Relaxed crystal structures

Ba2LaCl7 (C2/c), relaxed in r2SCAN+rVV10:
{"group": "C2/c", "cell": {"a": 16.307, "b": 8.052, "c": 10.014, "beta": 124.02}, "sites": [["Ba", "8f", 0.1885, 0.0029, 0.283], ["La", "4e", 0, 0.5097, 0.25], ["Cl", "4e", 0, 0.8786, 0.25], ["Cl", "8f", 0.0883, 0.3439, 0.0821], ["Cl", "8f", 0.133, 0.2465, 0.473], ["Cl", "8f", 0.1963, 0.3816, 0.86]]}

Ba2YCl7 (P21/c), relaxed in r2SCAN+rVV10:
{"group": "P2_1/c", "cell": {"a": 6.757, "b": 15.514, "c": 10.5, "beta": 89.39}, "sites": [["Ba", "4e", 0.264, 0.4387, 0.3243], ["Ba", "4e", 0.2633, 0.7205, 0.9497], ["Y", "4e", 0.2171, 0.1268, 0.283], ["Cl", "4e", -0.0019, 0.2725, 0.2973], ["Cl", "4e", 0.49, 0.2575, 0.3034], ["Cl", "4e", -0.0033, 0.1039, 0.0708], ["Cl", "4e", 0.4883, 0.1048, 0.085], ["Cl", "4e", 0.2921, 0.958, 0.2868], ["Cl", "4e", 0.2861, 0.1415, 0.5327], ["Cl", "4e", 0.8634, 0.0699, 0.3779]]}

Ba3Pb2Cl10 (Pnma), relaxed in r2SCAN+rVV10:
{"group": "Pnma", "cell": {"a": 7.748, "b": 23.181, "c": 9.249}, "sites": [["Ba", "4c", 0.2492, 0.25, 0.1165], ["Ba", "8d", 0.2475, 0.6474, 0.1132], ["Pb", "8d", 0.2408, 0.0485, 0.1004], ["Cl", "4c", 0.1439, 0.25, 0.4317], ["Cl", "8d", 0.1442, 0.6447, 0.4334], ["Cl", "8d", 0.1401, 0.0451, 0.4218], ["Cl", "4c", 0.0316, 0.25, 0.8218], ["Cl", "8d", 0.0208, 0.6486, 0.8306], ["Cl", "8d", 0.0285, 0.0491, 0.8412]]}

Ba3Pb2Br10 (Pnma), relaxed in r2SCAN+rVV10:
{"group": "Pnma", "cell": {"a": 8.183, "b": 24.27, "c": 9.748}, "sites": [["Ba", "4c", 0.2491, 0.25, 0.1167], ["Ba", "8d", 0.2473, 0.6475, 0.1131], ["Pb", "8d", 0.2364, 0.048, 0.0944], ["Br", "4c", 0.1433, 0.25, 0.4309], ["Br", "8d", 0.1429, 0.6446, 0.4323], ["Br", "8d", 0.1414, 0.0453, 0.4193], ["Br", "4c", 0.0314, 0.25, 0.8221], ["Br", "8d", 0.0188, 0.6487, 0.833], ["Br", "8d", 0.0257, 0.049, 0.8411]]}

BaBeAlI7 (P1), relaxed in r2SCAN+rVV10:
{"group": "P1", "cell": {"a": 10.335, "b": 7.272, "c": 6.661, "alpha": 60.41, "beta": 97.4, "gamma": 106.32}, "sites": [["Ba", "1a", 0.489, 0.301, 0.408], ["Be", "1a", 0.1953, 0.1626, 0.1381], ["Al", "1a", 0.7955, 0.9498, 0.1586], ["I", "1a", 0.0044, 0.066, -0.0912], ["I", "1a", 0.3928, 0.2973, 0.8837], ["I", "1a", 0.2289, 0.8549, 0.4898], ["I", "1a", 0.191, 0.4535, 0.2028], ["I", "1a", 0.5967, 0.8479, -0.0725], ["I", "1a", 0.7857, 0.257, 0.2302], ["I", "1a", 0.7925, 0.6116, 0.547]]}

BaMgAlI7 (P1), relaxed in r2SCAN+rVV10:
{"group": "P1", "cell": {"a": 10.164, "b": 7.528, "c": 6.759, "alpha": 60.04, "beta": 94.36, "gamma": 101.72}, "sites": [["Ba", "1a", 0.492, 0.301, 0.408], ["Mg", "1a", 0.1804, 0.1765, 0.1299], ["Al", "1a", 0.7896, 0.9096, 0.158], ["I", "1a", 0.9961, 0.0323, 0.8889], ["I", "1a", 0.4176, 0.3272, 0.8744], ["I", "1a", 0.2499, 0.8647, 0.5281], ["I", "1a", 0.1895, 0.4797, 0.2362], ["I", "1a", 0.5884, 0.8357, 0.9417], ["I", "1a", 0.7872, 0.2004, 0.245], ["I", "1a", 0.8029, 0.5735, 0.5279]]}

BaBeAlI7 (P1), relaxed in r2SCAN+rVV10:
{"group": "P1", "cell": {"a": 10.405, "b": 7.263, "c": 13.342, "alpha": 59.85, "beta": 97.42, "gamma": 107.03}, "sites": [["Ba", "1a", 0.489, 0.301, 0.204], ["Ba", "1a", 0.5072, 0.3386, 0.7015], ["Be", "1a", 0.1897, 0.1736, 0.0695], ["Al", "1a", 0.1757, 0.1831, 0.5659], ["Al", "1a", 0.7891, 0.9709, 0.079], ["Be", "1a", 0.7717, 0.9664, 0.5857], ["I", "1a", -0.0015, 0.0843, 0.9548], ["I", "1a", 0.975, 0.0809, 0.4549], ["I", "1a", 0.3891, 0.3265, 0.4393], ["I", "1a", 0.3867, 0.3093, 0.9407], ["I", "1a", 0.2186, 0.8595, 0.2462], ["I", "1a", 0.2209, 0.867, 0.758], ["I", "1a", 0.1933, 0.4639, 0.105], ["I", "1a", 0.1876, 0.4916, 0.6073], ["I", "1a", 0.5915, 0.8652, 0.9647], ["I", "1a", 0.5923, 0.8809, 0.4681], ["I", "1a", 0.7868, 0.2856, 0.1108], ["I", "1a", 0.776, 0.2668, 0.6118], ["I", "1a", 0.7805, 0.6294, 0.2753], ["I", "1a", 0.786, 0.6508, 0.765]]}

BaZnAlI7 (P1), relaxed in r2SCAN+rVV10:
{"group": "P1", "cell": {"a": 10.466, "b": 7.374, "c": 13.482, "alpha": 59.39, "beta": 97.13, "gamma": 106.46}, "sites": [["Ba", "1a", 0.489, 0.301, 0.204], ["Ba", "1a", 0.5214, 0.3535, 0.7038], ["Zn", "1a", 0.1805, 0.1843, 0.0728], ["Al", "1a", 0.2006, 0.1833, 0.563], ["Al", "1a", 0.7869, 0.9544, 0.0782], ["Zn", "1a", 0.7868, 0.9845, 0.5904], ["I", "1a", 0.9913, 0.0837, 0.9471], ["I", "1a", 1.0012, 0.0846, 0.4541], ["I", "1a", 0.4116, 0.3622, 0.4321], ["I", "1a", 0.3994, 0.3006, 0.9465], ["I", "1a", 0.2151, 0.8621, 0.2698], ["I", "1a", 0.2572, 0.8665, 0.7468], ["I", "1a", 0.2026, 0.5074, 0.1035], ["I", "1a", 0.1972, 0.4623, 0.6191], ["I", "1a", 0.5915, 0.8614, 0.9637], ["I", "1a", 0.5939, 0.8898, 0.4676], ["I", "1a", 0.787, 0.247, 0.1243], ["I", "1a", 0.7964, 0.3145, 0.6102], ["I", "1a", 0.7877, 0.6073, 0.2681], ["I", "1a", 0.7954, 0.6427, 0.7841]]}

BaZnAlI7 (P1), relaxed in r2SCAN+rVV10:
{"group": "P1", "cell": {"a": 10.948, "b": 7.029, "c": 12.178, "alpha": 84.51, "beta": 69.32, "gamma": 78.19}, "sites": [["Ba", "1a", 0.5, 0.708, 0.114], ["Ba", "1a", 0.5178, 0.2056, 0.6275], ["Zn", "1a", 0.19, 0.9228, 0.0766], ["Al", "1a", 0.195, 0.4309, 0.5689], ["Al", "1a", 0.792, 0.0148, 0.1772], ["Zn", "1a", 0.7861, 0.5078, 0.689], ["I", "1a", 0.9939, 0.0931, 1.0017], ["I", "1a", 1.0017, 0.5948, 0.5031], ["I", "1a", 0.4031, 0.021, 0.9073], ["I", "1a", 0.4093, 0.5132, 0.4097], ["I", "1a", 0.2359, 0.5479, 0.0799], ["I", "1a", 0.2366, 0.0618, 0.586], ["I", "1a", 0.2074, 0.0282, 0.2658], ["I", "1a", 0.2027, 0.5398, 0.7586], ["I", "1a", 0.5937, 0.1738, 0.1144], ["I", "1a", 0.6008, 0.679, 0.6058], ["I", "1a", 0.7992, 0.1384, 0.3632], ["I", "1a", 0.7917, 0.6291, 0.8779], ["I", "1a", 0.7867, 0.6548, 0.2088], ["I", "1a", 0.8001, 0.1378, 0.6989]]}

BaBeAlI7 (P1), relaxed in r2SCAN:
{"group": "P1", "cell": {"a": 10.491, "b": 7.573, "c": 13.62, "alpha": 59.41, "beta": 97.4, "gamma": 107.2}, "sites": [["Ba", "1a", 0.489, 0.301, 0.204], ["Ba", "1a", 0.5076, 0.3443, 0.7005], ["Be", "1a", 0.1936, 0.1743, 0.069], ["Al", "1a", 0.1789, 0.1851, 0.5655], ["Al", "1a", 0.7866, 0.9611, 0.0836], ["Be", "1a", 0.7655, 0.962, 0.5912], ["I", "1a", -0.0022, 0.0855, 0.9607], ["I", "1a", 0.9741, 0.0856, 0.4618], ["I", "1a", 0.389, 0.3411, 0.4355], ["I", "1a", 0.3875, 0.3231, 0.9373], ["I", "1a", 0.2292, 0.8682, 0.2383], ["I", "1a", 0.2303, 0.8772, 0.7502], ["I", "1a", 0.1925, 0.4455, 0.1082], ["I", "1a", 0.1862, 0.4747, 0.61], ["I", "1a", 0.5895, 0.8668, 0.9707], ["I", "1a", 0.5898, 0.884, 0.4735], ["I", "1a", 0.781, 0.2586, 0.1177], ["I", "1a", 0.7678, 0.249, 0.6174], ["I", "1a", 0.7805, 0.6217, 0.2726], ["I", "1a", 0.7814, 0.6506, 0.7638]]}

BaBeAlI7 (P1), relaxed in r2SCAN+rVV10:
{"group": "P1", "cell": {"a": 11.599, "b": 7.311, "c": 13.354, "alpha": 59.42, "beta": 62.62, "gamma": 88.22}, "sites": [["Ba", "1a", 0.495, 0.31, 0.9565], ["Ba", "1a", 0.4921, 0.2885, 0.4794], ["Be", "1a", 0.1951, 0.1505, 0.9795], ["Al", "1a", 0.164, 0.1586, 0.4996], ["Al", "1a", 0.7912, 0.9443, 0.1966], ["Be", "1a", 0.7606, 0.9416, 0.7233], ["I", "1a", 0.9992, 0.0623, 0.9655], ["I", "1a", 0.9642, 0.0494, 0.4904], ["I", "1a", 0.3813, 0.2525, 0.2782], ["I", "1a", 0.3835, 0.3514, 0.7403], ["I", "1a", 0.2527, 0.8389, 0.1124], ["I", "1a", 0.1918, 0.8487, 0.688], ["I", "1a", 0.1775, 0.4027, 0.0433], ["I", "1a", 0.1896, 0.4911, 0.5094], ["I", "1a", 0.5922, 0.8379, 0.1829], ["I", "1a", 0.5789, 0.8675, 0.696], ["I", "1a", 0.7775, 0.2499, 0.2372], ["I", "1a", 0.7768, 0.2431, 0.7412], ["I", "1a", 0.7926, 0.6055, 0.3923], ["I", "1a", 0.7654, 0.6169, 0.8992]]}

BaBeAlI7 (P21), relaxed in r2SCAN+rVV10:
{"group": "P2_1", "cell": {"a": 10.804, "b": 12.968, "c": 6.423, "beta": 74.26}, "sites": [["Ba", "2a", 0.1687, 0.889, 0.0894], ["Be", "2a", 0.8836, 1.0246, 0.948], ["Al", "2a", 0.5082, 0.0967, 0.0558], ["I", "2a", 0.7184, 0.0667, 0.7506], ["I", "2a", 0.0699, 0.9787, 0.6401], ["I", "2a", 0.8326, 0.8893, 0.1997], ["I", "2a", 0.9345, 0.1713, 0.1303], ["I", "2a", 0.3322, 0.1192, 0.8692], ["I", "2a", 0.5393, 0.2559, 0.2643], ["I", "2a", 0.449, 0.9371, 0.2906]]}
